Relaxed surfaces of AuBa2TaO6 (P21/m)

Miller indices refer to the conventional cell with roughly a = 6.6 Å, b = 7.9 Å, c = 6.3 Å, beta = 105.5°. A slab's termination, or an adsorbate's site, needn't be the most stable one. Unless it was free, the lattice is the bulk crystal's, which may come from another functional.

A (001) slab (4 Au, 8 Ba, 24 O and 4 Ta atoms), relaxed in r2SCAN with the first 18 atoms held:
40
Lattice="6.3561 0 0 0 7.7963 0 0 0 27.3725" pbc="T T F"
O 5.549 1.949 11.925
Au 4.948 0 12.04
Au 4.948 3.898 12.04
Ba 1.727 5.847 11.985
Ba 1.813 1.949 12.096
O 4.347 5.847 12.156
O 6.354 4.222 13.41
O 6.354 7.473 13.41
O 2.679 0.163 13.962
O 2.679 3.735 13.962
O 0.723 1.949 14.926
Ba 4.23 5.847 14.902
Ta 1.066 0 15.071
Ta 1.066 3.898 15.071
Ba 4.258 1.949 15.241
O 1.408 5.847 15.217
O 5.808 4.061 16.181
O 5.808 7.633 16.181
O 4.009 0.265 7.736
O 4.009 3.634 7.736
Ba 5.436 5.847 7.696
O 0.836 4.209 8.639
O 0.836 7.486 8.639
Ta 2.67 0.012 8.976
Ba 5.795 1.949 8.968
Ta 2.67 3.887 8.976
O 2.159 1.949 9.134
O 3.051 5.847 9.062
O 3.324 0.194 10.769
O 3.324 3.704 10.769
O 2.082 0.304 16.735
O 2.082 3.594 16.735
O 4.154 1.949 17.794
O 3.145 5.847 17.852
Au 3.661 3.905 18.036
Ba 0.415 5.847 18.041
Au 3.661 7.79 18.036
Ba 0.302 1.949 18.227
O 5.253 4.058 19.12
O 5.253 7.636 19.12

A (10-1) slab (6 Au, 12 Ba, 36 O and 6 Ta atoms), relaxed in r2SCAN:
60
Lattice="7.8253 0 0 0 7.7963 0 0 0 30.7649" pbc="T T F"
Ba 2.442 1.949 8.274
Ba 5.677 5.847 8.46
O 4.169 0.053 8.563
O 4.169 3.845 8.563
O 0.283 1.949 9.794
O 1.944 4.076 10.16
O 1.944 7.619 10.16
Au 7.81 0.038 10.393
Au 7.81 3.86 10.393
Ta 3.887 3.899 10.506
O 4.201 5.847 10.469
Ta 3.887 7.795 10.506
O 3.617 1.949 10.63
O 5.87 0.206 10.826
O 5.87 3.692 10.826
O 7.488 5.847 10.845
O 3.683 4.037 12.449
O 3.683 7.658 12.449
Ba 1.711 5.847 12.786
Ba 5.887 1.949 12.933
Ba 5.741 5.847 12.895
Ba 2.032 1.949 13.077
O 0.049 0.139 13.425
O 0.049 3.759 13.425
O 4.118 1.949 14.862
O 5.759 4.235 15.17
O 0.23 5.847 15.235
O 5.759 7.46 15.17
Au 3.806 0 15.382
Ta 7.719 0 15.382
Au 3.806 3.898 15.382
Ta 7.719 3.898 15.382
O 7.382 1.949 15.53
O 1.854 0.337 15.595
O 1.854 3.561 15.595
O 3.495 5.847 15.903
O 7.564 4.038 17.34
O 7.564 7.657 17.34
Ba 5.581 5.847 17.688
Ba 1.726 5.847 17.832
Ba 1.871 1.949 17.87
Ba 5.901 1.949 17.978
O 3.93 0.139 18.316
O 3.93 3.759 18.316
O 0.125 1.949 19.92
O 1.742 4.104 19.939
O 1.742 7.59 19.939
O 3.996 5.847 20.135
Ta 3.726 0.001 20.259
O 3.412 1.949 20.296
Ta 3.726 3.897 20.259
Au 7.628 3.936 20.372
Au 7.628 7.758 20.372
O 5.668 0.178 20.605
O 5.668 3.72 20.605
O 7.329 5.847 20.971
O 3.444 3.951 22.202
O 3.444 7.743 22.202
Ba 1.935 1.949 22.305
Ba 5.171 5.847 22.491

A (12-1) slab (8 Au, 16 Ba, 48 O and 8 Ta atoms), relaxed in r2SCAN with the first 32 atoms held:
80
Lattice="7.8253 0 0 0.2126 12.5609 0 0 0 27.8105" pbc="T T F"
O 1.95 4.813 11.985
Ba 1.763 1.774 12.317
O 2.069 10.743 12.262
Ba 5.746 1.7 12.376
Ta 3.913 4.839 12.377
Au 7.825 4.839 12.377
Ba 6.062 7.904 12.437
Ba 2.08 7.978 12.378
Au 4.019 11.119 12.377
Ta 7.932 11.119 12.377
O 5.969 11.495 12.492
O 5.875 4.865 12.769
O 3.752 3.208 13.46
O 0.291 6.471 13.571
O 7.771 9.691 13.716
O 0.435 12.465 13.798
O 3.583 5.913 14.013
O 4.074 8.687 14.094
O 3.728 11.907 14.24
O 0.055 2.609 14.35
O 5.757 0.953 15.041
O 5.875 6.883 15.319
Au 3.806 0.978 15.433
Ta 7.719 0.978 15.433
Ba 5.886 4.117 15.434
Ta 3.913 7.259 15.433
Au 7.825 7.259 15.433
Ba 1.939 10.4 15.432
Ba 5.782 10.474 15.374
Ba 2.043 4.043 15.493
O 1.95 7.635 15.548
O 1.856 1.004 15.826
O 3.838 0.683 8.132
O 4.189 3.771 8.107
O 7.9 10.178 8.165
O 3.872 7.111 8.366
O 0.218 6.883 8.957
O 1.954 2.655 9.145
Ba 5.752 5.583 9.145
Ta 3.98 2.229 9.181
Ba 2.242 5.344 9.16
Ba 6.049 11.814 9.172
Ta 7.923 8.746 9.313
Ba 2.226 11.706 9.306
O 5.938 1.912 9.44
Au 7.854 2.445 9.386
O 5.976 8.422 9.478
Au 4.016 8.671 9.492
O 2.044 8.861 9.675
O 4.268 10.447 10.501
O 3.652 1.041 10.788
O 4.177 3.756 10.777
O 0.248 12.409 10.917
O 7.739 9.527 11.087
O 7.563 3.204 11.303
O 4.086 6.495 11.34
O 4.069 2.613 16.507
O 7.758 11.883 16.47
O 4.106 8.851 16.723
O 3.771 5.969 16.893
O 7.455 2.061 17.033
O 0.155 4.776 17.023
O 7.576 7.931 17.309
O 1.974 9.517 18.135
Au 7.828 9.707 18.318
O 5.868 9.956 18.332
Au 3.778 3.373 18.425
O 5.694 3.905 18.371
Ba 1.793 6.672 18.504
Ta 3.921 9.632 18.498
Ta 7.651 3.589 18.629
Ba 5.795 6.564 18.639
Ba 5.88 0.234 18.666
Ba 1.564 0.473 18.651
O 1.853 3.162 18.665
O 3.801 11.495 18.854
O 7.972 11.267 19.444
O 3.944 8.2 19.646
O 7.443 2.046 19.703
O 7.794 5.134 19.678

A (12-1) slab (8 Au, 16 Ba, 48 O and 8 Ta atoms), relaxed in r2SCAN with the first 32 atoms held:
80
Lattice="7.8253 0 0 0.2126 12.5609 0 0 0 27.8105" pbc="T T F"
O 1.95 4.813 11.985
Ba 1.763 1.774 12.317
O 2.069 10.743 12.262
Ba 5.746 1.7 12.376
Ta 3.913 4.839 12.377
Au 7.825 4.839 12.377
Ba 6.062 7.904 12.437
Ba 2.08 7.978 12.378
Au 4.019 11.119 12.377
Ta 7.932 11.119 12.377
O 5.969 11.495 12.492
O 5.875 4.865 12.769
O 3.752 3.208 13.46
O 0.291 6.471 13.571
O 7.771 9.691 13.716
O 0.435 12.465 13.798
O 3.583 5.913 14.013
O 4.074 8.687 14.094
O 3.728 11.907 14.24
O 0.055 2.609 14.35
O 5.757 0.953 15.041
O 5.875 6.883 15.319
Au 3.806 0.978 15.433
Ta 7.719 0.978 15.433
Ba 5.886 4.117 15.434
Ta 3.913 7.259 15.433
Au 7.825 7.259 15.433
Ba 1.939 10.4 15.432
Ba 5.782 10.474 15.374
Ba 2.043 4.043 15.493
O 1.95 7.635 15.548
O 1.856 1.004 15.826
O 3.74 0.676 8.139
O 4.082 3.776 8.126
O 7.858 10.163 8.165
O 3.844 7.092 8.38
O 0.186 6.876 8.935
Ba 5.725 5.548 9.138
Ta 3.886 2.22 9.191
Ba 2.186 5.319 9.188
Ba 6.005 11.818 9.173
O 5.893 1.901 9.277
Au 7.788 2.386 9.34
Ta 7.894 8.733 9.312
Ba 2.177 11.676 9.309
O 1.927 2.604 9.358
O 5.951 8.4 9.509
Au 3.993 8.653 9.498
O 2.02 8.847 9.665
O 4.246 10.432 10.499
O 3.719 1.009 10.811
O 4.197 3.729 10.783
O 0.227 12.404 10.915
O 7.735 9.522 11.088
O 7.564 3.23 11.286
O 4.083 6.48 11.327
O 4.068 2.587 16.525
O 7.761 11.898 16.484
O 4.11 8.856 16.723
O 3.792 5.974 16.895
O 7.435 2.088 17.027
O 0.087 4.809 16.999
O 7.598 7.946 17.312
O 1.998 9.531 18.146
Au 7.851 9.725 18.313
O 5.893 9.978 18.302
O 1.879 3.213 18.453
Au 3.844 3.431 18.471
O 5.738 3.916 18.534
Ba 1.842 6.702 18.501
Ta 3.95 9.645 18.498
Ba 1.621 0.498 18.623
Ta 7.745 3.597 18.619
Ba 5.839 6.56 18.638
Ba 5.907 0.269 18.673
O 3.833 11.502 18.875
O 8 11.286 19.431
O 3.986 8.215 19.645
O 7.55 2.041 19.684
O 7.892 5.141 19.671
